Relaxed point defects in HfSb2O7 (C2/c)

Each is one defect in a periodic cell, named by the atoms that it adds and removes. Nearby atoms may have rearranged, and its site needn't be the most stable one. Unless it was free, the lattice is the bulk crystal's, which may come from another functional.

O in place of one Hf atom (Hf7O57Sb16, charge -2), loosely relaxed in r2SCAN:
80
Lattice="-8.7855 -2.4098 5.339 -8.9395 -2.4098 -5.7365 0.077 -9.6392 5.5378" pbc="T T T"
O -8.924 -2.804 -4.337
Sb -10.648 -3.646 -4.082
O -6.411 -2.739 -2.921
O -10.199 -4.468 -2.423
Sb -7.161 -6.026 -1.817
O -8.887 -6.86 -1.576
Sb -10.608 -6.002 -1.319
O -12.511 -5.531 -1.291
O -3.674 -2.87 -1.09
O -7.657 -9.225 -0.767
O -7.566 -4.467 -0.755
Hf -13.237 -8.372 -0.356
O -15.287 -4.329 -0.269
O -11.33 -7.6 -0.197
O -6.328 -6.942 -0.15
O -6.334 -2.098 -0.18
O -10.064 -5.211 0.325
O -10.148 -10.043 0.367
O -14.09 -6.801 0.742
Sb -16.029 -6.129 0.81
Sb -7.218 -8.461 0.928
Sb -7.123 -3.663 0.926
O -5.182 -4.376 0.951
O -8.906 -7.621 1.244
O -8.819 -2.816 1.204
O -12.534 -9.22 1.392
Sb -10.568 -3.671 1.369
Sb -10.6 -8.532 1.489
O -3.627 -6.869 1.563
O -12.339 -4.43 1.621
O -3.642 -1.951 1.624
O -16.463 -7.654 1.847
O -7.612 -10.015 2.011
O -7.534 -5.22 1.999
O -15.17 -9.947 2.388
Hf -13.216 -5.927 2.411
O -11.34 -11.749 2.534
Hf -13.268 -10.924 2.526
Hf -4.319 -8.526 2.571
O -6.264 -7.578 2.558
O -11.365 -6.971 2.577
O -6.334 -2.704 2.598
O -2.484 -4.548 2.689
Hf -4.418 -3.512 2.754
O -10.109 -9.333 3.15
O -10.028 -4.448 3.093
O -14.133 -12.471 3.303
O -1.24 -6.846 3.325
O -14.032 -7.675 3.495
O -5.169 -5.278 3.65
Sb -7.116 -10.799 3.685
O -5.147 -10.119 3.651
Sb -7.068 -5.981 3.681
O -8.794 -11.672 3.975
O -8.776 -6.817 3.988
O -12.461 -10.049 4.194
Sb -10.503 -5.948 4.186
Sb -10.533 -10.859 4.282
O -3.629 -7.671 4.325
Sb -1.633 -8.394 4.4
O -7.46 -9.218 4.726
O -7.422 -4.378 4.779
Hf -13.18 -8.367 5.205
O -11.287 -7.511 5.295
O -11.255 -12.277 5.395
Hf -4.361 -10.823 5.418
O -6.246 -6.878 5.353
O -2.445 -9.942 5.498
O -14.058 -13.346 5.765
O -9.978 -9.929 5.872
O -10.042 -5.15 5.872
O -14.133 -11.748 6.212
O -5.116 -9.169 6.409
Sb -7.042 -8.422 6.419
O -8.747 -7.567 6.712
Sb -10.451 -8.444 6.972
O -7.558 -9.969 7.444
O -11.219 -11.741 8.115
Sb -7.014 -10.677 9.127
O -8.668 -11.613 9.502

O in place of one Hf atom (Hf7O57Sb16, charge -4), loosely relaxed in r2SCAN:
80
Lattice="-8.7855 -2.4098 5.339 -8.9395 -2.4098 -5.7365 0.077 -9.6392 5.5378" pbc="T T T"
O -8.927 -2.799 -4.385
Sb -10.622 -3.655 -4.102
O -6.352 -2.727 -2.949
O -10.152 -4.477 -2.451
Sb -7.234 -5.911 -1.91
O -8.93 -6.805 -1.648
Sb -10.653 -5.991 -1.342
O -12.509 -5.45 -1.32
O -3.707 -2.879 -1.13
O -7.629 -4.35 -0.823
O -7.625 -9.246 -0.735
O -15.26 -4.61 -0.461
O -11.375 -7.622 -0.25
O -6.622 -6.712 -0.213
O -6.301 -2.124 -0.177
Hf -4.411 -1.223 -0.076
Hf -4.586 -6.312 0.022
O -10.145 -10.043 0.324
O -10.161 -5.256 0.361
Sb -15.979 -6.018 0.628
O -5.208 -8.334 0.66
O -14.06 -6.868 0.734
Sb -7.172 -8.362 0.889
Sb -7.084 -3.708 0.909
O -5.189 -4.488 0.964
O -8.916 -7.627 1.201
O -8.771 -2.832 1.198
Sb -10.519 -3.636 1.344
O -12.519 -9.25 1.399
Sb -10.609 -8.531 1.427
O -12.464 -4.305 1.606
O -16.432 -7.537 1.748
O -3.531 -6.823 1.674
O -3.632 -1.973 1.655
O -7.302 -9.976 1.952
O -7.582 -5.22 2.014
O -15.167 -9.909 2.395
O -11.317 -11.75 2.508
Hf -13.267 -10.973 2.55
Hf -4.35 -8.666 2.456
O -11.397 -6.966 2.506
Hf -13.308 -6.111 2.467
O -6.31 -2.737 2.549
O -6.36 -7.55 2.66
O -2.487 -4.519 2.682
Hf -4.438 -3.561 2.773
O -10.02 -9.34 3.058
O -10.141 -4.51 3.057
O -1.213 -6.831 3.291
O -14.099 -12.472 3.387
O -14.035 -7.69 3.545
Sb -7.028 -10.795 3.67
Sb -7.132 -6.046 3.691
O -5.205 -5.274 3.711
O -5.139 -10.052 3.793
O -8.729 -11.63 3.86
O -8.862 -6.884 3.947
O -12.367 -10.012 4.118
Sb -10.459 -10.836 4.223
Sb -10.571 -6.017 4.194
Sb -1.642 -8.381 4.349
O -3.594 -7.721 4.31
O -7.491 -9.298 4.799
O -7.591 -4.544 4.779
O -11.065 -12.355 5.249
O -11.364 -7.566 5.28
O -6.267 -6.956 5.382
Hf -4.345 -6.108 5.369
O -2.44 -9.962 5.484
O -9.981 -9.94 5.849
O -10.107 -5.196 5.866
O -5.099 -9.199 6.458
Sb -7.044 -8.5 6.493
O -13.187 -12.803 6.675
O -8.74 -7.596 6.703
Sb -10.475 -8.431 6.946
O -7.487 -10.011 7.586
O -11.18 -11.743 8.052
Sb -6.952 -10.799 9.296
O -8.714 -11.634 9.469

O in place of one Hf atom (Hf7O57Sb16, charge -6), loosely relaxed in r2SCAN:
80
Lattice="-8.7855 -2.4098 5.339 -8.9395 -2.4098 -5.7365 0.077 -9.6392 5.5378" pbc="T T T"
O -8.959 -2.816 -4.393
Sb -10.662 -3.674 -4.123
O -6.345 -2.73 -3.011
O -10.262 -4.391 -2.39
Sb -7.249 -5.882 -1.922
O -8.958 -6.774 -1.712
Sb -10.663 -5.971 -1.314
O -12.535 -5.462 -1.312
O -3.698 -2.936 -1.069
O -7.674 -4.324 -0.828
O -7.624 -9.215 -0.735
O -15.278 -4.586 -0.445
O -11.394 -7.602 -0.226
O -6.709 -6.68 -0.206
O -6.267 -2.114 -0.171
Hf -4.405 -1.219 -0.116
Hf -4.66 -6.299 0.015
O -10.151 -10.043 0.334
O -10.03 -5.321 0.371
Sb -15.99 -6.01 0.635
O -1.317 -2.859 0.615
O -5.31 -8.26 0.705
O -14.095 -6.897 0.712
Sb -7.234 -8.317 0.91
Sb -7.118 -3.697 0.903
O -5.241 -4.469 0.979
O -8.964 -7.597 1.176
O -12.54 -9.235 1.346
O -8.834 -2.913 1.25
Sb -10.633 -8.537 1.447
Sb -10.503 -3.894 1.596
O -3.676 -2.061 1.584
O -16.495 -7.512 1.748
O -3.554 -6.784 1.704
O -12.308 -4.618 1.721
O -7.246 -9.978 1.894
O -7.605 -5.22 2.023
O -11.518 -11.798 2.19
O -15.208 -9.901 2.362
Hf -4.215 -8.631 2.362
Hf -13.279 -6.095 2.429
Hf -13.271 -10.947 2.52
O -11.388 -7.042 2.601
O -6.344 -2.737 2.567
O -6.409 -7.543 2.684
O -2.495 -4.519 2.721
Hf -4.473 -3.552 2.765
O -9.96 -9.307 3.027
O -9.991 -4.595 3.286
O -14.103 -12.49 3.364
O -1.223 -6.828 3.363
Sb -6.966 -10.777 3.622
O -5.05 -10.123 3.617
O -14.124 -7.643 3.58
Sb -7.162 -6.049 3.701
O -5.228 -5.268 3.69
O -8.604 -11.626 3.886
O -12.634 -9.813 3.986
O -8.861 -6.932 4.01
Sb -10.384 -10.829 4.262
O -3.599 -7.728 4.284
Sb -10.597 -6.124 4.297
Sb -1.642 -8.41 4.38
O -7.428 -9.282 4.766
O -7.593 -4.533 4.781
Hf -4.36 -6.095 5.34
O -2.419 -10.036 5.398
O -11.377 -7.612 5.352
O -6.277 -6.933 5.379
O -11.157 -12.61 5.605
O -12.413 -11.955 5.931
O -9.932 -9.936 5.968
O -5.134 -9.204 6.395
Sb -7.054 -8.492 6.48
O -8.739 -7.581 6.713
Sb -10.461 -8.434 7.011
O -7.5 -10.007 7.581
O -11.14 -11.831 8.142
Sb -6.956 -10.774 9.302
O -8.698 -11.624 9.486

O in place of one Hf atom (Hf7O57Sb16, charge -1, atomic moments summing to 0.9 μB), loosely relaxed in r2SCAN:
80
Lattice="-8.7855 -2.4098 5.339 -8.9395 -2.4098 -5.7365 0.077 -9.6392 5.5378" pbc="T T T"
O -8.908 -2.8 -4.333
Sb -10.641 -3.643 -4.083
O -6.407 -2.736 -2.932
O -10.203 -4.467 -2.423
Sb -7.171 -6.045 -1.805
O -8.893 -6.877 -1.561
Sb -10.606 -6.002 -1.32
O -12.521 -5.555 -1.288
O -3.678 -2.873 -1.09
O -7.643 -9.217 -0.783
O -7.578 -4.478 -0.752
Hf -13.23 -8.343 -0.359
O -11.329 -7.6 -0.193
O -15.2 -4.252 -0.224
O -6.337 -2.102 -0.185
O -6.332 -6.962 -0.142
O -10.091 -5.21 0.335
O -10.13 -10.044 0.372
O -14.094 -6.804 0.76
Sb -16.034 -6.16 0.836
Sb -7.245 -8.456 0.926
O -5.194 -4.385 0.949
Sb -7.126 -3.666 0.923
O -8.919 -7.61 1.249
O -8.818 -2.81 1.21
Sb -10.57 -3.645 1.346
O -12.536 -9.213 1.391
Sb -10.606 -8.535 1.486
O -3.628 -6.875 1.575
O -12.383 -4.411 1.613
O -3.637 -1.955 1.623
O -16.478 -7.681 1.856
O -7.593 -10.026 1.994
O -7.56 -5.212 2.01
O -15.172 -9.953 2.386
O -11.339 -11.746 2.531
Hf -13.264 -10.906 2.511
O -6.263 -7.597 2.53
Hf -13.23 -5.967 2.45
Hf -4.319 -8.481 2.642
O -11.371 -6.968 2.58
O -6.33 -2.7 2.601
O -2.483 -4.557 2.693
Hf -4.415 -3.516 2.74
O -10.101 -4.452 3.077
O -10.108 -9.324 3.151
O -14.13 -12.471 3.301
O -1.226 -6.859 3.332
O -14.04 -7.687 3.507
O -5.172 -5.292 3.64
Sb -7.119 -10.795 3.691
O -5.149 -10.117 3.652
Sb -7.072 -5.969 3.686
O -8.795 -11.673 3.969
O -8.779 -6.809 3.985
O -12.469 -10.062 4.197
Sb -10.513 -5.965 4.201
Sb -10.532 -10.852 4.275
O -3.616 -7.666 4.345
Sb -1.613 -8.405 4.408
O -7.47 -9.207 4.714
O -7.409 -4.352 4.783
Hf -13.186 -8.38 5.224
O -11.295 -7.519 5.304
O -6.247 -6.874 5.34
O -11.251 -12.282 5.375
Hf -4.366 -10.825 5.426
O -2.441 -9.941 5.499
O -13.954 -13.237 5.636
O -9.983 -9.94 5.877
O -10.031 -5.145 5.867
O -14.11 -11.823 6.197
O -5.121 -9.17 6.408
Sb -7.046 -8.415 6.41
O -8.751 -7.564 6.708
Sb -10.444 -8.454 6.982
O -7.561 -9.972 7.424
O -11.225 -11.738 8.114
Sb -7.018 -10.672 9.102
O -8.647 -11.629 9.511

O in place of one Hf atom (Hf7O57Sb16, charge -3, atomic moments summing to 0.9 μB), loosely relaxed in r2SCAN:
80
Lattice="-8.7855 -2.4098 5.339 -8.9395 -2.4098 -5.7365 0.077 -9.6392 5.5378" pbc="T T T"
O -8.931 -2.789 -4.374
Sb -10.623 -3.65 -4.099
O -6.344 -2.751 -2.93
O -10.165 -4.462 -2.436
Sb -7.264 -5.95 -1.901
O -8.952 -6.826 -1.627
Sb -10.661 -5.983 -1.338
O -12.518 -5.442 -1.327
O -3.709 -2.839 -1.205
O -7.618 -4.375 -0.82
O -7.622 -9.25 -0.734
O -15.278 -4.601 -0.453
O -11.376 -7.603 -0.242
O -6.606 -6.757 -0.205
O -6.28 -2.122 -0.196
Hf -4.4 -1.199 -0.098
Hf -4.584 -6.332 0.036
O -10.143 -10.041 0.328
O -10.182 -5.226 0.368
Sb -15.991 -6.015 0.635
O -5.187 -8.401 0.704
O -14.066 -6.857 0.729
Sb -7.176 -8.385 0.901
O -5.18 -4.493 0.945
Sb -7.054 -3.71 0.899
O -8.909 -7.627 1.208
O -8.72 -2.781 1.163
Sb -10.436 -3.59 1.345
O -12.521 -9.226 1.402
Sb -10.603 -8.528 1.426
O -12.451 -4.371 1.477
O -3.636 -1.965 1.629
O -3.524 -6.804 1.688
O -16.423 -7.541 1.763
O -7.29 -10.002 1.952
O -7.592 -5.199 2.009
O -15.173 -9.921 2.398
O -11.324 -11.751 2.522
Hf -13.271 -10.971 2.539
Hf -4.335 -8.571 2.505
O -11.396 -6.964 2.513
Hf -13.348 -6.242 2.516
O -6.294 -2.734 2.542
O -6.346 -7.526 2.647
O -2.48 -4.508 2.681
Hf -4.428 -3.56 2.756
O -10.146 -4.48 3.048
O -10.022 -9.337 3.061
O -1.214 -6.831 3.28
O -14.094 -12.473 3.394
O -14.045 -7.756 3.563
Sb -7.044 -10.816 3.673
O -5.124 -10.049 3.727
Sb -7.134 -6.03 3.686
O -5.204 -5.265 3.704
O -8.749 -11.647 3.884
O -8.862 -6.871 3.932
O -12.38 -10.021 4.128
Sb -10.468 -10.823 4.229
Sb -10.567 -6.006 4.183
O -3.594 -7.695 4.306
Sb -1.626 -8.373 4.354
O -7.472 -9.297 4.781
O -7.596 -4.537 4.782
O -11.138 -12.292 5.332
O -11.367 -7.547 5.279
O -6.264 -6.95 5.373
Hf -4.35 -6.082 5.376
O -2.437 -9.945 5.478
O -9.978 -9.918 5.847
O -10.113 -5.18 5.853
O -5.095 -9.194 6.442
Sb -7.045 -8.494 6.48
O -8.726 -7.572 6.699
O -13.266 -13.021 6.803
Sb -10.456 -8.402 6.938
O -7.477 -10.008 7.577
O -11.206 -11.751 8.05
Sb -6.956 -10.801 9.291
O -8.716 -11.644 9.445

O in place of one Sb atom (Hf8O57Sb15, charge -1), loosely relaxed in r2SCAN:
80
Lattice="-8.7855 -2.4098 5.339 -8.9395 -2.4098 -5.7365 0.077 -9.6392 5.5378" pbc="T T T"
O -8.927 -2.785 -4.351
Sb -10.635 -3.627 -4.116
O -6.457 -2.765 -2.895
O -10.155 -4.455 -2.431
Sb -7.179 -5.962 -1.857
O -8.9 -6.82 -1.522
Sb -10.612 -5.984 -1.357
O -12.493 -5.264 -1.325
O -3.577 -2.797 -1.179
O -7.581 -9.248 -0.742
O -7.679 -4.499 -0.709
O -15.188 -4.525 -0.38
Hf -13.315 -8.44 -0.283
O -11.381 -7.459 -0.18
O -6.369 -6.912 -0.169
O -6.292 -2.123 -0.2
Hf -4.474 -6.056 -0.085
O -10.145 -9.997 0.322
Sb -16.006 -6.051 0.712
O -10.024 -5.351 0.686
O -14.108 -6.837 0.763
Sb -7.123 -8.464 0.945
O -5.191 -4.372 0.939
Sb -7.122 -3.639 0.917
O -8.846 -7.635 1.215
O -8.863 -2.84 1.151
O -12.492 -9.184 1.444
O -12.749 -4.449 1.418
Sb -10.548 -8.504 1.453
O -10.18 -4.181 1.46
O -3.632 -6.766 1.647
O -3.616 -1.985 1.606
O -16.46 -7.597 1.805
O -7.533 -10.017 2.007
O -7.546 -5.165 2.031
O -11.348 -11.705 2.443
O -15.173 -9.935 2.394
Hf -13.288 -5.973 2.439
Hf -13.25 -10.872 2.487
O -6.301 -7.513 2.609
O -11.362 -6.952 2.563
O -6.282 -2.695 2.598
Hf -4.296 -8.49 2.663
O -2.481 -4.489 2.723
Hf -4.418 -3.587 2.68
O -10.014 -4.447 2.787
O -10.085 -9.29 3.137
O -1.235 -6.787 3.364
O -14.027 -12.489 3.49
O -14.062 -7.641 3.545
Sb -7.107 -10.814 3.69
O -5.18 -10.091 3.694
Sb -7.078 -5.993 3.688
O -5.147 -5.224 3.716
O -8.814 -6.839 3.924
O -8.802 -11.666 3.959
Sb -10.519 -10.829 4.228
O -12.473 -9.994 4.154
Sb -10.541 -6.08 4.206
Sb -1.654 -8.39 4.369
O -3.641 -7.606 4.449
O -7.513 -9.276 4.79
O -7.517 -4.459 4.769
O -11.408 -12.3 5.067
Hf -13.1 -13.2 5.3
O -11.332 -7.528 5.333
Hf -4.317 -10.792 5.397
O -6.282 -6.919 5.375
O -2.439 -9.932 5.513
O -10.021 -5.098 5.756
O -10.059 -9.992 5.892
O -13.974 -11.541 6.262
O -5.12 -9.197 6.463
Sb -7.072 -8.478 6.472
O -8.778 -7.601 6.722
Sb -10.48 -8.483 6.995
O -7.482 -10.02 7.561
O -11.326 -11.669 8.22
Sb -7.003 -10.799 9.268
O -8.712 -11.649 9.507

O in place of one Sb atom (Hf8O57Sb15, charge -3), loosely relaxed in r2SCAN:
80
Lattice="-8.7855 -2.4098 5.339 -8.9395 -2.4098 -5.7365 0.077 -9.6392 5.5378" pbc="T T T"
O -8.912 -2.789 -4.396
Sb -10.624 -3.63 -4.103
O -6.418 -2.758 -2.9
O -10.191 -4.373 -2.387
Sb -7.145 -6.002 -1.878
O -8.87 -6.838 -1.598
Sb -10.571 -5.938 -1.341
O -12.534 -5.272 -1.329
O -3.844 -2.96 -1.04
O -7.523 -4.48 -0.782
O -7.575 -9.245 -0.736
O -15.187 -4.524 -0.386
Hf -13.292 -8.422 -0.298
O -11.383 -7.477 -0.188
O -6.323 -6.911 -0.171
Hf -13.166 -3.581 -0.239
O -6.379 -2.088 -0.139
Hf -4.406 -1.243 -0.146
O -10.143 -9.985 0.301
O -9.858 -5.238 0.419
Sb -15.976 -6.053 0.734
O -14.092 -6.832 0.763
O -9.012 -3.004 0.819
O -1.326 -2.883 0.761
Sb -7.101 -8.446 0.943
Sb -7.142 -3.687 0.916
O -5.205 -4.395 0.961
O -9.987 -4.029 1.13
O -8.831 -7.63 1.198
O -12.498 -9.215 1.415
Sb -10.551 -8.475 1.441
O -12.725 -4.437 1.418
O -3.635 -6.769 1.61
O -3.671 -1.949 1.657
O -16.45 -7.594 1.813
O -7.515 -10.006 2
O -7.571 -5.184 2.044
O -11.33 -11.681 2.425
O -15.16 -9.967 2.382
Hf -13.158 -5.989 2.447
Hf -13.234 -10.887 2.458
Hf -4.292 -8.487 2.647
O -6.291 -7.515 2.611
O -11.338 -6.981 2.556
O -6.321 -2.721 2.599
Hf -4.412 -3.581 2.688
O -2.495 -4.51 2.766
O -10.061 -9.298 3.098
O -1.241 -6.819 3.351
O -10.256 -4.393 3.403
O -14.034 -12.485 3.489
O -14.026 -7.706 3.465
Sb -7.09 -10.827 3.676
O -5.172 -10.084 3.707
Sb -7.097 -6.008 3.708
O -5.175 -5.224 3.717
O -8.807 -11.648 3.89
O -8.761 -6.914 4.014
O -12.461 -9.971 4.119
Sb -10.518 -10.81 4.2
Sb -10.439 -5.957 4.293
Sb -1.661 -8.429 4.367
O -3.642 -7.602 4.43
O -7.515 -9.296 4.779
O -7.531 -4.491 4.819
O -11.454 -12.253 5.021
Hf -13.194 -8.385 5.188
O -11.278 -7.529 5.326
O -6.255 -6.937 5.386
O -2.474 -9.929 5.552
O -10.05 -9.99 5.873
O -13.973 -11.561 6.262
O -5.131 -9.225 6.462
Sb -7.052 -8.502 6.455
O -8.754 -7.638 6.742
Sb -10.476 -8.483 6.994
O -7.486 -10.028 7.562
O -11.321 -11.649 8.187
Sb -6.998 -10.793 9.267
O -8.705 -11.649 9.458

O in place of one Sb atom (Hf8O57Sb15, charge -5), loosely relaxed in r2SCAN:
80
Lattice="-8.7855 -2.4098 5.339 -8.9395 -2.4098 -5.7365 0.077 -9.6392 5.5378" pbc="T T T"
O -8.847 -2.76 -4.44
Sb -10.572 -3.584 -4.191
O -6.444 -2.797 -2.866
O -10.109 -4.416 -2.581
Sb -7.02 -5.898 -1.94
O -8.634 -6.898 -1.822
O -12.735 -5.223 -1.406
Sb -10.252 -5.902 -1.297
O -3.595 -2.813 -1.138
O -7.591 -9.284 -0.733
O -7.71 -4.57 -0.719
Hf -13.217 -8.46 -0.303
O -15.192 -4.476 -0.341
O -6.322 -6.857 -0.22
Hf -13.103 -3.641 -0.227
O -6.273 -2.155 -0.249
O -11.389 -7.689 -0.147
Hf -4.452 -6.024 -0.075
Hf -4.443 -1.265 -0.035
O -10.121 -10.072 0.357
O -13.999 -6.733 0.736
Sb -15.921 -6.029 0.684
O -11.69 -5.186 0.828
Sb -7.08 -8.421 0.891
O -5.222 -4.349 0.909
Sb -7.21 -3.645 0.951
O -8.855 -7.635 1.137
O -8.786 -2.774 1.162
Sb -10.573 -8.538 1.445
O -12.502 -9.29 1.451
O -3.611 -6.788 1.636
O -3.547 -1.995 1.622
O -16.358 -7.594 1.706
O -13.355 -3.712 1.75
O -7.408 -9.974 2.019
O -7.449 -5.263 2.02
O -11.18 -4.375 2.074
O -15.057 -9.906 2.338
Hf -13.098 -5.69 2.309
O -11.299 -11.684 2.427
Hf -13.215 -10.907 2.529
Hf -4.298 -8.762 2.563
O -6.247 -7.568 2.591
O -11.389 -7.065 2.629
O -6.207 -2.685 2.615
O -10.013 -4.839 2.667
O -2.405 -4.503 2.73
Hf -4.299 -3.652 2.687
O -9.999 -9.31 3.107
O -1.169 -6.793 3.372
O -13.956 -7.536 3.505
O -14.003 -12.466 3.565
Sb -7.063 -10.814 3.707
Sb -7.003 -6.044 3.685
O -5.096 -5.291 3.705
O -8.782 -11.656 3.877
O -8.738 -6.875 3.949
O -5.229 -9.892 3.973
O -12.398 -9.935 4.129
Sb -10.481 -10.821 4.227
Sb -10.489 -6.106 4.2
Sb -1.656 -8.377 4.365
O -3.618 -7.641 4.384
O -7.417 -4.474 4.744
O -7.579 -9.337 4.853
O -11.401 -12.27 5.055
O -11.305 -7.507 5.362
O -6.24 -6.967 5.376
O -2.445 -9.953 5.477
O -9.972 -5.095 5.733
O -10.058 -9.978 5.886
O -13.942 -11.349 6.054
Sb -7.037 -8.481 6.483
O -5.107 -9.275 6.552
O -8.769 -7.637 6.655
Sb -10.478 -8.487 7.026
O -7.453 -9.962 7.622
O -11.232 -11.645 8.182
Sb -6.965 -10.834 9.267
O -8.7 -11.642 9.514

O in place of one Sb atom (Hf8O57Sb15, charge -2, atomic moments summing to 0.9 μB), loosely relaxed in r2SCAN:
80
Lattice="-8.7855 -2.4098 5.339 -8.9395 -2.4098 -5.7365 0.077 -9.6392 5.5378" pbc="T T T"
O -8.917 -2.788 -4.376
Sb -10.63 -3.627 -4.105
O -6.43 -2.757 -2.9
O -10.175 -4.406 -2.407
Sb -7.153 -5.992 -1.87
O -8.879 -6.831 -1.571
Sb -10.582 -5.955 -1.346
O -12.507 -5.272 -1.323
O -3.696 -2.881 -1.103
O -7.57 -4.473 -0.769
O -7.576 -9.246 -0.734
O -15.185 -4.533 -0.393
O -11.379 -7.464 -0.189
O -6.339 -6.909 -0.168
O -6.365 -2.116 -0.146
Hf -4.412 -1.219 -0.128
O -10.153 -9.993 0.309
O -9.873 -5.253 0.454
O -1.306 -2.812 0.625
Sb -15.988 -6.057 0.727
O -14.098 -6.832 0.759
Sb -7.11 -8.452 0.949
O -5.183 -4.376 0.947
Sb -7.127 -3.703 0.919
O -9.039 -3.052 0.965
O -10.063 -4.042 1.144
O -8.838 -7.627 1.201
O -12.495 -9.189 1.431
Sb -10.55 -8.48 1.438
O -12.713 -4.443 1.42
O -3.637 -6.774 1.625
O -3.656 -1.959 1.65
O -16.45 -7.597 1.812
O -7.53 -10.013 2.006
O -7.538 -5.215 2.025
O -11.335 -11.684 2.418
O -15.161 -9.958 2.39
Hf -13.213 -5.984 2.434
Hf -13.24 -10.884 2.467
O -11.326 -6.933 2.55
O -6.298 -7.528 2.62
O -6.334 -2.728 2.585
Hf -4.298 -8.495 2.656
O -2.493 -4.494 2.744
Hf -4.419 -3.582 2.698
O -10.07 -9.289 3.106
O -10.003 -4.402 3.293
O -1.247 -6.802 3.352
O -14.032 -12.497 3.483
O -14.034 -7.674 3.499
Sb -7.103 -10.825 3.684
O -5.178 -10.1 3.711
Sb -7.1 -6.015 3.709
O -5.17 -5.223 3.718
O -8.81 -11.66 3.943
O -8.78 -6.912 4.002
O -12.465 -9.975 4.125
Sb -10.523 -10.808 4.205
Sb -10.476 -5.997 4.237
Sb -1.664 -8.407 4.364
O -3.647 -7.609 4.438
O -7.515 -9.295 4.79
O -7.53 -4.485 4.803
O -11.453 -12.261 5.018
Hf -13.209 -8.419 5.215
Hf -13.095 -13.216 5.302
O -11.299 -7.53 5.318
O -6.263 -6.933 5.387
Hf -4.364 -6.02 5.441
O -2.455 -9.958 5.514
O -10.059 -9.992 5.881
O -13.978 -11.563 6.266
O -5.125 -9.214 6.463
Sb -7.061 -8.493 6.464
O -8.762 -7.622 6.744
Sb -10.48 -8.476 6.989
O -7.486 -10.03 7.56
O -11.324 -11.661 8.198
Sb -7.004 -10.791 9.268
O -8.712 -11.641 9.473

O in place of one Sb atom (Hf8O57Sb15, charge -4, atomic moments summing to 0.9 μB), loosely relaxed in r2SCAN:
80
Lattice="-8.7855 -2.4098 5.339 -8.9395 -2.4098 -5.7365 0.077 -9.6392 5.5378" pbc="T T T"
O -8.858 -2.785 -4.394
Sb -10.585 -3.604 -4.155
O -6.421 -2.799 -2.869
O -10.127 -4.442 -2.509
Sb -7.084 -5.887 -1.903
O -8.76 -6.849 -1.698
Sb -10.498 -5.987 -1.368
O -12.587 -5.26 -1.428
O -3.582 -2.8 -1.16
O -7.587 -9.267 -0.735
O -7.715 -4.522 -0.717
O -15.162 -4.497 -0.359
O -11.366 -7.636 -0.206
O -6.344 -6.854 -0.22
Hf -13.086 -3.643 -0.249
O -6.265 -2.137 -0.231
Hf -4.463 -6.022 -0.107
Hf -4.423 -1.235 -0.058
O -10.12 -10.044 0.347
O -13.984 -6.733 0.724
Sb -15.92 -6.035 0.7
O -11.573 -5.183 0.769
Sb -7.078 -8.422 0.903
O -5.219 -4.35 0.896
Sb -7.232 -3.623 0.944
O -8.846 -7.619 1.16
O -8.793 -2.743 1.196
O -12.484 -9.26 1.432
Sb -10.554 -8.522 1.444
O -3.609 -6.795 1.623
O -3.563 -2.005 1.62
O -16.374 -7.605 1.724
O -13.3 -3.752 1.713
O -7.403 -9.986 2.012
O -7.434 -5.248 2.016
O -11.105 -4.381 2.047
Hf -13.066 -5.701 2.284
O -11.313 -11.693 2.432
O -15.107 -9.91 2.372
Hf -13.233 -10.883 2.529
Hf -4.283 -8.75 2.546
O -6.242 -7.559 2.592
O -11.376 -7.055 2.615
Hf -4.378 -3.651 2.642
O -6.209 -2.687 2.64
O -9.968 -4.844 2.681
O -2.437 -4.516 2.725
O -9.996 -9.31 3.101
O -1.178 -6.798 3.366
O -13.98 -7.55 3.498
O -13.986 -12.476 3.552
Sb -7.059 -10.819 3.706
Sb -7.014 -6.037 3.684
O -5.097 -5.275 3.708
O -8.777 -11.663 3.881
O -5.22 -9.907 3.935
O -8.738 -6.879 3.974
O -12.394 -9.929 4.118
Sb -10.476 -10.822 4.213
Sb -10.486 -6.099 4.217
Sb -1.647 -8.386 4.369
O -3.616 -7.64 4.379
O -7.567 -9.327 4.844
O -7.427 -4.478 4.761
O -11.4 -12.258 5.056
O -11.307 -7.511 5.363
O -6.24 -6.957 5.382
Hf -4.306 -6.08 5.428
O -2.428 -9.953 5.495
O -9.982 -5.112 5.775
O -10.037 -9.99 5.873
O -13.942 -11.364 6.051
O -5.098 -9.242 6.537
Sb -7.045 -8.485 6.485
O -8.772 -7.637 6.702
Sb -10.479 -8.517 7.007
O -7.438 -9.977 7.619
O -11.228 -11.661 8.192
Sb -6.965 -10.822 9.279
O -8.688 -11.643 9.545
